Relaxed surfaces of MnCo3 (Cmmm)

Miller indices refer to the conventional cell with roughly a = 5.7 Å, b = 11.4 Å, c = 2.8 Å. A slab's termination, or an adsorbate's site, needn't be the most stable one. Unless it was free, the lattice is the bulk crystal's, which may come from another functional.

A (041) slab (36 Co and 12 Mn atoms, net moment 110.1 μB), relaxed in r2SCAN:
48
Lattice="5.7162 0 0 2.8581 8.0429 0 0 0 24.3826" pbc="T T F"
Mn 5.716 0.931 7.048
Mn 2.858 5.051 7.096
Co 1.415 2.991 7.214
Co 4.301 2.991 7.214
Co 4.432 7.013 7.223
Co 7 7.013 7.223
Co 2.858 1.043 7.335
Co 5.716 4.977 7.28
Co 5.716 2.981 9.122
Mn 2.858 7.003 9.118
Co 1.393 1.002 9.19
Co 4.323 1.002 9.19
Mn 2.858 3.027 9.174
Co 4.359 5.016 9.2
Co 7.074 5.016 9.2
Co 5.716 7.052 9.189
Mn 2.858 1.021 11.2
Co 5.716 0.978 11.171
Co 1.34 3.013 11.188
Co 4.376 3.013 11.188
Mn 2.858 5.001 11.181
Co 5.716 5.047 11.207
Co 4.28 7.034 11.185
Co 7.153 7.034 11.185
Co 1.34 1 13.194
Co 4.376 1 13.194
Mn 2.858 2.993 13.183
Co 5.716 3.035 13.212
Co 4.295 5.022 13.198
Co 7.138 5.022 13.198
Co 2.858 7.009 13.176
Mn 5.716 7.055 13.201
Mn 2.858 0.986 15.208
Co 1.393 3.011 15.193
Co 4.323 3.011 15.193
Co 2.858 5.004 15.194
Co 4.215 7.04 15.182
Co 7.217 7.04 15.182
Co 5.716 1.032 15.26
Mn 5.716 5.053 15.265
Co 2.858 2.97 17.047
Co 2.858 7.079 17.103
Co 1.415 1.022 17.169
Co 4.301 1.022 17.169
Co 4.142 5.043 17.16
Co 7.29 5.043 17.16
Mn 5.716 3.082 17.335
Mn 5.716 7.005 17.286

A (120) slab (36 Co and 12 Mn atoms, net moment 110.1 μB), relaxed in r2SCAN:
48
Lattice="2.8446 0 0 0 16.1241 0 0 0 24.4843" pbc="T T F"
Co 1.422 2.846 7.104
Mn 0 5.038 7.098
Mn 0 9.161 7.078
Co 1.422 15.099 7.203
Co 0 13.163 7.302
Co 0 0.949 7.365
Co 1.422 7.094 7.373
Co 1.422 11.251 7.408
Mn 0 3.067 9.107
Co 1.422 5.133 9.219
Co 0 7.117 9.213
Co 1.422 9.116 9.181
Co 1.422 13.064 9.217
Mn 0 15.119 9.226
Co 1.422 1.027 9.259
Co 0 11.084 9.289
Co 0 1.073 11.222
Co 1.422 3.068 11.177
Co 0 5.056 11.2
Co 1.422 7.03 11.183
Mn 0 9.086 11.247
Co 1.422 11.12 11.292
Mn 0 13.155 11.271
Co 1.422 15.214 11.302
Co 1.422 0.998 13.182
Mn 0 3.057 13.213
Co 1.422 5.092 13.193
Mn 0 7.126 13.238
Co 1.422 9.181 13.301
Co 0 11.156 13.284
Co 1.422 13.144 13.307
Co 0 15.139 13.262
Co 0 5.128 15.195
Co 1.422 15.185 15.225
Mn 0 1.093 15.258
Co 1.422 3.148 15.267
Co 1.422 7.096 15.304
Co 0 9.095 15.271
Co 1.422 11.079 15.265
Mn 0 13.145 15.377
Co 1.422 4.96 17.077
Co 1.422 9.118 17.111
Co 0 15.263 17.119
Co 0 3.048 17.182
Co 1.422 1.113 17.281
Mn 0 7.051 17.407
Mn 0 11.174 17.386
Co 1.422 13.366 17.38

A (201) slab (36 Co and 12 Mn atoms, net moment 110.6 μB), relaxed in r2SCAN:
48
Lattice="6.9701 0 0 2.3043 6.5782 0 0 0 24.4878" pbc="T T F"
Mn 3.498 2.476 7.121
Mn 5.781 4.095 7.121
Co 3.369 5.077 7.156
Co 3.505 0.012 7.264
Co 1.237 0.854 7.33
Co 8.104 3.274 7.264
Co 8.059 5.693 7.33
Co 5.879 1.538 7.357
Co 6.941 0.04 9.204
Co 4.624 0.792 9.213
Co 2.352 1.647 9.235
Co 6.998 2.476 9.213
Mn 2.347 4.117 9.194
Co 6.943 4.902 9.235
Mn 4.613 5.724 9.194
Co 4.692 3.213 9.253
Mn 1.161 0.781 11.242
Co 5.786 1.67 11.18
Co 3.479 2.422 11.237
Co 1.181 3.264 11.238
Co 5.839 4.095 11.237
Mn 8.153 5.741 11.242
Co 5.803 6.543 11.238
Co 3.531 4.849 11.291
Mn 4.693 0.793 13.246
Co 2.354 1.61 13.249
Mn 6.975 2.411 13.246
Co 4.627 3.304 13.197
Co 6.977 4.888 13.249
Co 2.319 4.057 13.251
Co 4.679 5.731 13.251
Co 2.372 6.483 13.308
Co 3.466 4.94 15.235
Co 1.229 0.782 15.275
Co 5.882 1.534 15.283
Mn 3.545 2.429 15.293
Co 1.215 3.25 15.253
Mn 5.81 4.035 15.293
Co 8.13 5.677 15.275
Co 5.805 6.506 15.253
Co 6.944 0.036 17.13
Co 4.616 0.72 17.158
Co 2.348 1.562 17.224
Co 7.068 2.46 17.158
Co 7.024 4.878 17.224
Co 4.789 3.076 17.332
Mn 2.376 4.057 17.367
Mn 4.66 5.677 17.367

A (130) slab (24 Co and 8 Mn atoms, net moment 74.2 μB), relaxed in r2SCAN with the first 12 atoms held:
32
Lattice="2.8446 0 0 0 10.2879 0 0 0 26.4968" pbc="T T F"
Co 1.422 7.503 11.039
Co 0 5.582 11.512
Co 1.422 3.625 11.878
Co 0 1.667 12.244
Co 1.422 10.035 12.718
Mn 0 7.999 13.039
Co 1.422 6.007 13.458
Mn 0 4.015 13.876
Co 1.422 1.979 14.198
Co 0 0.058 14.671
Co 1.422 8.389 15.037
Co 0 6.431 15.403
Co 1.422 6.957 7.299
Mn 0 4.852 7.515
Co 1.422 2.678 7.883
Co 0 0.842 8.486
Co 1.422 9.147 8.687
Co 0 7.208 9.103
Co 1.422 5.278 9.551
Mn 0 3.232 9.829
Co 1.422 1.252 10.332
Mn 0 9.533 10.684
Co 1.422 4.512 15.885
Mn 0 2.482 16.234
Co 1.422 0.474 16.585
Mn 0 8.779 17.07
Co 1.422 6.724 17.371
Co 0 4.802 17.783
Co 1.422 2.88 18.215
Co 0 0.874 18.431
Co 1.422 9.31 19.026
Mn 0 7.135 19.342

A (110) slab (12 Co and 4 Mn atoms, net moment 37.2 μB), relaxed in r2SCAN with the first 6 atoms held:
16
Lattice="2.8446 0 0 0 6.3632 0 0 0 23.7628" pbc="T T F"
Co 1.422 0.67 10.319
Co 0 2.55 10.973
Co 1.422 4.453 11.516
Mn 0 0.016 12.247
Co 1.422 1.953 12.873
Mn 0 3.891 13.498
Mn 0 3.794 7.086
Co 1.422 5.629 7.926
Mn 0 1.301 8.323
Co 1.422 3.228 9.123
Co 0 5.133 9.7
Co 1.422 5.826 14.182
Co 0 1.373 14.788
Co 1.422 3.213 15.447
Co 0 5.163 15.95
Co 1.422 0.666 16.515

A (001) slab (24 Co and 8 Mn atoms, net moment 74.2 μB), relaxed in r2SCAN with the first 16 atoms held:
32
Lattice="5.7162 0 0 2.8581 5.6852 0 0 0 24.236" pbc="T T F"
Mn 5.716 1.393 9.985
Co 2.858 1.456 9.985
Co 5.716 4.229 9.985
Mn 2.858 4.292 9.985
Co 1.519 0 11.407
Co 4.197 0 11.407
Co 1.429 2.843 11.407
Co 4.287 2.843 11.407
Mn 5.716 1.393 12.829
Co 2.858 1.456 12.829
Co 5.716 4.229 12.829
Mn 2.858 4.292 12.829
Co 1.519 0 14.251
Co 4.197 0 14.251
Co 1.429 2.843 14.251
Co 4.287 2.843 14.251
Mn 5.716 1.455 7.02
Mn 2.858 4.23 7.02
Co 2.858 1.478 7.272
Co 5.716 4.208 7.272
Co 1.493 0 8.515
Co 4.223 0 8.515
Co 1.429 2.843 8.539
Co 4.287 2.843 8.539
Mn 5.716 1.382 15.695
Co 2.858 1.489 15.747
Co 5.716 4.196 15.747
Mn 2.858 4.303 15.695
Co 1.575 0 17.006
Co 4.141 0 17.006
Co 1.429 2.843 17.008
Co 4.287 2.843 17.008

A (021) slab (60 Co and 20 Mn atoms, net moment 184.1 μB), relaxed in r2SCAN:
80
Lattice="5.7162 0 0 0 12.7143 0 0 0 26.9996" pbc="T T F"
Co 1.451 2.001 7.297
Co 4.265 2.001 7.297
Mn 2.858 6.443 7.725
Mn 0 12.712 7.692
Co 2.858 0.163 7.948
Co 0 6.314 8.018
Co 1.358 4.429 8.431
Co 4.358 4.429 8.431
Co 1.572 10.855 8.447
Co 4.144 10.855 8.447
Mn 0 8.895 8.884
Co 0 2.526 9.031
Mn 2.858 2.564 9.118
Co 2.858 8.937 9.115
Co 1.391 0.643 9.728
Co 4.325 0.643 9.728
Co 1.457 7.012 9.686
Co 4.259 7.012 9.686
Co 0 5.084 10.345
Mn 2.858 5.059 10.289
Mn 0 11.383 10.255
Co 2.858 11.461 10.313
Co 1.499 9.52 10.95
Co 4.217 9.52 10.95
Co 1.34 3.182 10.994
Co 4.376 3.182 10.994
Co 0 1.235 11.589
Mn 2.858 1.285 11.613
Mn 0 7.644 11.589
Co 2.858 7.589 11.586
Co 1.434 5.721 12.233
Co 4.282 5.721 12.233
Co 1.424 12.063 12.219
Co 4.292 12.063 12.219
Mn 0 10.138 12.85
Mn 2.858 3.791 12.869
Co 0 3.851 12.894
Co 2.858 10.192 12.863
Co 1.34 1.902 13.5
Co 4.376 1.902 13.5
Co 1.517 8.259 13.5
Co 4.199 8.259 13.5
Mn 2.858 0.014 14.131
Co 2.858 6.327 14.137
Mn 0 6.38 14.15
Co 0 12.668 14.106
Co 1.424 4.456 14.781
Co 4.292 4.456 14.781
Co 1.434 10.798 14.766
Co 4.282 10.798 14.766
Mn 2.858 2.52 15.387
Co 0 2.57 15.411
Mn 0 8.874 15.41
Co 2.858 8.93 15.413
Co 1.34 0.623 16.006
Co 4.376 0.623 16.006
Co 1.499 6.999 16.05
Co 4.217 6.999 16.05
Mn 0 5.136 16.745
Co 2.858 5.058 16.686
Co 0 11.435 16.655
Mn 2.858 11.459 16.711
Co 1.391 3.162 17.272
Co 4.325 3.162 17.272
Co 1.457 9.507 17.314
Co 4.259 9.507 17.314
Mn 2.858 1.241 17.881
Co 2.858 7.582 17.884
Co 0 1.278 17.969
Mn 0 7.624 18.116
Co 1.572 5.664 18.553
Co 4.144 5.664 18.553
Co 1.358 12.089 18.569
Co 4.358 12.089 18.569
Co 0 10.205 18.982
Co 2.858 3.641 19.052
Mn 0 3.807 19.308
Mn 2.858 10.075 19.275
Co 1.451 1.803 19.703
Co 4.265 1.803 19.703

A (150) slab (60 Co and 20 Mn atoms, net moment 186.7 μB), relaxed in r2SCAN:
80
Lattice="2.8446 0 0 0 30.7598 0 0 0 24.845" pbc="T T F"
Co 1.422 29.129 7.226
Co 0 2.745 7.674
Co 0 18.037 7.696
Co 1.422 7.467 7.846
Co 1.422 22.754 7.767
Mn 0 27.118 7.836
Mn 0 11.816 7.987
Co 1.422 0.796 8.157
Co 1.422 16.075 8.219
Mn 0 5.429 8.344
Mn 0 20.728 8.302
Co 1.422 25.108 8.678
Co 1.422 9.806 8.772
Co 0 29.76 8.943
Co 0 14.346 9.065
Co 1.422 3.582 9.3
Co 1.422 18.904 9.304
Co 0 23.341 9.517
Co 0 8.018 9.605
Co 1.422 27.958 9.759
Co 1.422 12.575 9.872
Mn 0 1.635 10.002
Mn 0 16.971 10.042
Co 1.422 6.149 10.319
Co 1.422 21.487 10.266
Mn 0 26.02 10.455
Mn 0 10.655 10.59
Co 1.422 30.462 10.786
Co 1.422 15.061 10.852
Co 0 4.336 11.108
Co 0 19.69 11.095
Co 1.422 24.174 11.338
Co 1.422 8.811 11.44
Co 0 28.665 11.598
Co 0 13.282 11.728
Co 1.422 2.522 11.888
Co 1.422 17.892 11.913
Mn 0 22.301 12.146
Mn 0 6.929 12.217
Co 1.422 26.829 12.356
Co 1.422 11.459 12.489
Mn 0 0.599 12.628
Mn 0 15.986 12.699
Co 1.422 20.396 12.932
Co 1.422 5.006 12.957
Co 0 25.006 13.117
Co 0 9.623 13.247
Co 1.422 29.476 13.405
Co 1.422 14.114 13.507
Co 0 3.192 13.738
Co 0 18.598 13.75
Co 1.422 23.227 13.993
Co 1.422 7.826 14.059
Mn 0 27.632 14.255
Mn 0 12.267 14.39
Co 1.422 1.379 14.526
Co 1.422 16.801 14.579
Mn 0 5.893 14.843
Mn 0 21.317 14.803
Co 1.422 25.712 14.973
Co 1.422 10.329 15.086
Co 0 30.27 15.24
Co 0 14.947 15.328
Co 1.422 3.945 15.545
Co 1.422 19.383 15.542
Co 0 23.941 15.78
Co 0 8.527 15.902
Co 1.422 28.481 16.073
Co 1.422 13.179 16.167
Mn 0 2.099 16.501
Mn 0 17.559 16.543
Co 1.422 22.213 16.626
Co 1.422 6.732 16.688
Mn 0 26.472 16.858
Co 1.422 0.061 16.999
Mn 0 11.169 17.009
Co 1.422 15.534 17.078
Co 0 20.25 17.149
Co 0 4.783 17.171
Co 1.422 9.158 17.619
